Relaxed structures: I4/mmm K2HgO2(001) on P42/mnm SnO2(100)

6 cells of K2HgO2(001) on 6 of SnO2(100), with [010] along [01-2]; the film is strained by +4.4% and −1.9% in the plane and −0.3% along its normal. The learned potential PET-MAD placed the film on the substrate, for up to three pairs of terminations. DFT then relaxed up to 6 Å on each side of the interface, with the rest of the substrate held and the rest of the film rigid, and the same atoms of each slab alone.

The interface (18 Hg, 36 K, 132 O and 48 Sn atoms), relaxed in r2SCAN+rVV10:
234
Lattice="6.4097 4.7519 0 -6.4097 9.5039 0 0 0 53.76" pbc="T T F"
O -0.001 1.725 6.755
O -3.206 6.477 6.755
O -0.001 6.477 6.755
O 3.204 6.477 6.755
O -3.206 11.229 6.755
O -0.001 11.229 6.755
Sn 1.601 2.321 7.789
Sn -1.603 7.073 7.789
Sn 1.601 7.073 7.789
Sn 4.806 7.073 7.789
Sn -1.603 11.825 7.789
Sn 1.601 11.825 7.789
O 0 3.425 8.649
O 3.205 3.425 8.649
O -3.205 8.177 8.649
O 0 8.177 8.649
O 3.205 8.177 8.649
O 0 12.929 8.649
O -1.604 5.725 9.306
O 1.601 5.725 9.306
O 4.806 5.725 9.306
O -4.809 10.477 9.306
O -1.604 10.477 9.306
O 1.601 10.477 9.306
Sn -0.001 0.005 10.191
Sn -3.206 4.757 10.191
Sn -0.001 4.757 10.191
Sn 3.203 4.757 10.191
Sn -3.206 9.509 10.191
Sn -0.001 9.509 10.191
O -1.604 3.822 11.099
O 1.601 3.822 11.099
O 4.806 3.822 11.099
O -4.809 8.574 11.099
O -1.604 8.574 11.099
O 1.601 8.574 11.099
O 0 1.451 11.65
O -3.205 6.203 11.65
O 0 6.203 11.65
O 3.205 6.203 11.65
O -3.205 10.955 11.65
O 0 10.955 11.65
Sn -1.602 2.376 12.563
Sn 1.602 2.376 12.563
Sn -4.807 7.128 12.563
Sn -1.602 7.128 12.563
Sn 1.602 7.128 12.563
Sn -1.602 11.88 12.563
O 0 3.3 13.487
O 3.205 3.3 13.487
O -3.205 8.052 13.487
O 0 8.052 13.487
O 3.205 8.052 13.487
O 0 12.803 13.487
O -1.602 5.676 14.015
O 1.602 5.676 14.015
O 4.807 5.676 14.015
O -4.807 10.427 14.015
O -1.602 10.427 14.015
O 1.602 10.427 14.015
Sn 0 0 14.939
Sn -3.205 4.752 14.939
Sn 0 4.752 14.939
Sn 3.205 4.752 14.939
Sn -3.205 9.504 14.939
Sn 0 9.504 14.939
O -1.602 3.828 15.863
O 1.602 3.828 15.863
O 4.807 3.828 15.863
O -4.807 8.58 15.863
O -1.602 8.58 15.863
O 1.602 8.58 15.863
O 0 1.452 16.392
O -3.205 6.204 16.392
O 0 6.204 16.392
O 3.205 6.204 16.392
O -3.205 10.956 16.392
O 0 10.956 16.392
Sn -1.602 2.376 17.315
Sn 1.602 2.376 17.315
Sn -4.807 7.128 17.315
Sn -1.602 7.128 17.315
Sn 1.602 7.128 17.315
Sn -1.602 11.88 17.315
O 0 3.3 18.239
O 3.205 3.3 18.239
O -3.205 8.052 18.239
O 0 8.052 18.239
O 3.205 8.052 18.239
O 0 12.803 18.239
O -1.602 5.676 18.767
O 1.602 5.676 18.767
O 4.807 5.676 18.767
O -4.807 10.427 18.767
O -1.602 10.427 18.767
O 1.602 10.427 18.767
Sn 0 0 19.691
Sn -3.205 4.752 19.691
Sn 0 4.752 19.691
Sn 3.205 4.752 19.691
Sn -3.205 9.504 19.691
Sn 0 9.504 19.691
O -1.602 3.831 20.619
O 1.603 3.832 20.62
O 4.807 3.833 20.624
O -4.806 8.583 20.621
O -1.602 8.584 20.628
O 1.6 8.583 20.625
O 0.002 1.439 21.164
O -3.196 6.192 21.169
O -0.003 6.189 21.175
O 3.2 6.193 21.163
O -3.201 10.948 21.163
O -0.003 10.945 21.163
Sn 1.607 2.379 22.059
Sn -1.598 7.133 22.076
Sn 1.6 7.126 22.072
Sn 4.805 7.127 22.056
Sn -1.602 11.881 22.069
Sn 1.604 11.876 22.057
O 0.003 3.329 22.976
O 3.208 3.332 22.995
O -3.206 8.077 22.993
O 0.004 8.084 23.01
O 3.201 8.083 22.98
O 0.005 12.833 22.985
O -1.598 5.804 23.641
O 1.606 5.789 23.627
O 4.803 5.798 23.605
O -4.796 10.546 23.604
O -1.605 10.548 23.627
O 1.605 10.538 23.599
Sn 0.004 14.23 24.439
Sn -0.002 4.682 24.466
Sn 3.213 4.697 24.483
Sn -3.207 9.44 24.474
Sn 3.209 9.45 24.457
Sn 0.002 9.475 24.481
O -1.609 4.051 25.524
O 1.601 4.12 25.566
O 4.835 4.159 25.567
O -4.824 8.908 25.567
O -1.602 8.889 25.576
O 1.611 8.957 25.6
K 4.462 7.074 28.029
K -0.926 7.788 28.096
K -3.072 10.879 28.141
K 0.13 13.276 28.071
K 1.238 4.54 28.242
K 2.249 10.059 28.182
O 0.662 1.785 28.72
O 1.784 7.327 28.743
O -0.403 10.514 28.722
O 3.883 4.14 28.767
O -1.457 5.01 28.753
O -3.592 8.127 28.754
Hg 0.666 1.763 30.674
Hg 3.893 4.149 30.712
Hg -1.455 4.978 30.703
Hg 1.768 7.31 30.693
Hg -3.591 8.108 30.701
Hg -0.393 10.502 30.676
O 0.682 1.758 32.646
O -0.386 10.483 32.648
O 3.893 4.147 32.683
O -1.453 4.938 32.673
O 1.751 7.303 32.665
O -3.589 8.097 32.673
K 1.218 4.54 33.03
K 4.423 6.916 33.03
K -0.918 7.708 33.03
K 2.286 10.084 33.03
K -3.055 10.876 33.03
K 0.15 13.252 33.03
K 0.684 1.768 35.267
K 3.889 4.144 35.267
K -1.453 4.936 35.267
K 1.752 7.312 35.267
K -3.589 8.104 35.267
K -0.384 10.48 35.267
O 1.218 4.539 35.649
O 4.423 6.915 35.649
O -0.918 7.707 35.649
O 2.286 10.083 35.649
O -3.055 10.875 35.649
O 0.15 13.251 35.649
Hg 1.217 4.539 37.636
Hg 4.422 6.915 37.636
Hg -0.919 7.707 37.636
Hg 2.285 10.083 37.636
Hg -3.056 10.875 37.636
Hg 0.149 13.251 37.636
O 1.218 4.539 39.624
O 4.423 6.915 39.624
O -0.919 7.707 39.624
O 2.286 10.083 39.624
O -3.055 10.875 39.624
O 0.149 13.251 39.624
K 0.684 1.768 40.005
K 3.889 4.144 40.005
K -1.452 4.936 40.005
K 1.752 7.312 40.005
K -3.589 8.104 40.005
K -0.384 10.48 40.005
K 1.218 4.54 42.242
K 4.423 6.916 42.242
K -0.918 7.708 42.242
K 2.286 10.084 42.242
K -3.055 10.876 42.242
K 0.15 13.252 42.242
O 0.679 1.763 42.615
O 3.884 4.139 42.615
O -1.458 4.931 42.615
O 1.747 7.307 42.615
O -3.594 8.099 42.615
O -0.389 10.475 42.615
Hg 0.686 1.768 44.586
Hg 3.891 4.144 44.586
Hg -1.45 4.936 44.586
Hg 1.755 7.312 44.586
Hg -3.587 8.104 44.586
Hg -0.382 10.48 44.586
O 0.69 1.767 46.56
O 3.895 4.143 46.56
O -1.447 4.935 46.56
O 1.758 7.311 46.56
O -3.583 8.103 46.56
O -0.379 10.479 46.56
K 1.224 4.54 46.965
K 4.428 6.916 46.965
K -0.913 7.708 46.965
K 2.292 10.084 46.965
K -3.049 10.876 46.965
K 0.155 13.252 46.965

The strained slab of I4/mmm K2HgO2(001) alone (18 Hg, 36 K and 36 O atoms), relaxed in r2SCAN+rVV10:
90
Lattice="6.4097 4.7519 0 -6.4097 9.5039 0 0 0 32" pbc="T T F"
K 1.231 4.526 6.7
K 4.436 6.904 6.701
K -0.906 7.695 6.7
K 2.299 10.069 6.7
K -3.042 10.863 6.7
K 0.163 13.238 6.7
O 0.698 1.756 7.073
O 3.902 4.132 7.073
O -1.439 4.923 7.073
O 1.765 7.3 7.074
O -3.576 8.091 7.073
O -0.372 10.468 7.073
Hg 0.693 1.75 9.043
Hg 3.898 4.126 9.043
Hg -1.444 4.917 9.043
Hg 1.761 7.294 9.043
Hg -3.58 8.085 9.043
Hg -0.376 10.461 9.043
O 0.688 1.744 11.01
O 3.893 4.12 11.01
O -1.448 4.912 11.01
O 1.757 7.287 11.011
O -3.585 8.08 11.01
O -0.38 10.455 11.01
K 1.224 4.518 11.394
K 4.428 6.894 11.394
K -0.913 7.686 11.394
K 2.292 10.062 11.394
K -3.05 10.854 11.394
K 0.155 13.23 11.394
K 0.689 1.747 13.631
K 3.894 4.122 13.631
K -1.447 4.915 13.631
K 1.757 7.291 13.631
K -3.584 8.082 13.631
K -0.379 10.458 13.631
O 1.223 4.517 14.014
O 4.428 6.893 14.014
O -0.913 7.685 14.014
O 2.292 10.061 14.014
O -3.05 10.853 14.014
O 0.155 13.229 14.014
Hg 1.222 4.518 16.001
Hg 4.427 6.894 16.001
Hg -0.914 7.686 16.001
Hg 2.291 10.062 16.001
Hg -3.051 10.854 16.001
Hg 0.154 13.23 16.001
O 1.223 4.517 17.988
O 4.428 6.893 17.988
O -0.914 7.685 17.988
O 2.291 10.061 17.988
O -3.05 10.853 17.988
O 0.155 13.229 17.988
K 0.689 1.746 18.369
K 3.894 4.122 18.369
K -1.447 4.914 18.369
K 1.758 7.29 18.369
K -3.584 8.082 18.369
K -0.379 10.458 18.369
K 1.223 4.519 20.606
K 4.428 6.895 20.606
K -0.913 7.687 20.606
K 2.292 10.062 20.606
K -3.05 10.854 20.606
K 0.155 13.23 20.606
O 0.684 1.742 20.979
O 3.889 4.118 20.979
O -1.452 4.91 20.979
O 1.752 7.286 20.979
O -3.589 8.078 20.979
O -0.384 10.454 20.979
Hg 0.692 1.747 22.95
Hg 3.896 4.123 22.95
Hg -1.445 4.915 22.95
Hg 1.76 7.291 22.95
Hg -3.582 8.083 22.95
Hg -0.377 10.459 22.95
O 0.695 1.746 24.924
O 3.9 4.122 24.924
O -1.442 4.914 24.924
O 1.763 7.29 24.924
O -3.578 8.082 24.924
O -0.373 10.458 24.924
K 1.229 4.519 25.33
K 4.434 6.895 25.33
K -0.908 7.687 25.33
K 2.297 10.063 25.33
K -3.044 10.855 25.33
K 0.161 13.231 25.33
